Relaxed structures: CsSnH

In CsSnH, every Sn atom was replaced by Si, Ge or Pb. Each began in the structure of CsSnH, and the atoms and the lattice relaxed within its symmetry.

CsSiH (P21/m), relaxed in r2SCAN (GPAW):
{"group": "P2_1/m", "cell": {"a": 5.551, "b": 4.058, "c": 7.623, "beta": 109.15}, "sites": [["Cs", "2e", 0.1669, 0.75, 0.3066], ["H", "2e", 0.1583, 0.75, 0.919], ["Si", "2e", 0.427, 0.75, 0.9007]]}

CsGeH (P21/m), relaxed in r2SCAN (GPAW):
{"group": "P2_1/m", "cell": {"a": 5.584, "b": 4.231, "c": 7.624, "beta": 109.57}, "sites": [["Cs", "2e", 0.1638, 0.75, 0.3016], ["Ge", "2e", 0.4282, 0.75, 0.8909], ["H", "2e", 0.1503, 0.75, 0.9128]]}

CsPbH (P21/m), relaxed in r2SCAN (GPAW):
{"group": "P2_1/m", "cell": {"a": 5.945, "b": 4.943, "c": 7.892, "beta": 111.25}, "sites": [["Cs", "2e", 0.1501, 0.75, 0.282], ["H", "2e", 0.1192, 0.75, 0.8837], ["Pb", "2e", 0.428, 0.75, 0.8661]]}

CsPbH (P21/m), held on the lattice of CsSnH, relaxed in PBEsol (VASP):
{"group": "P2_1/m", "cell": {"a": 5.686, "b": 4.699, "c": 7.764, "beta": 110.85}, "sites": [["Cs", "2e", 0.1593, 0.75, 0.2917], ["H", "2e", 0.1049, 0.75, 0.894], ["Pb", "2e", 0.421, 0.75, 0.8635]]}

CsPbH (P21/m), held on the lattice of CsSnH, relaxed in r2SCAN (GPAW):
{"group": "P2_1/m", "cell": {"a": 5.887, "b": 4.738, "c": 7.885, "beta": 111.17}, "sites": [["Cs", "2e", 0.1592, 0.75, 0.2892], ["H", "2e", 0.1156, 0.75, 0.8918], ["Pb", "2e", 0.421, 0.75, 0.8647]]}
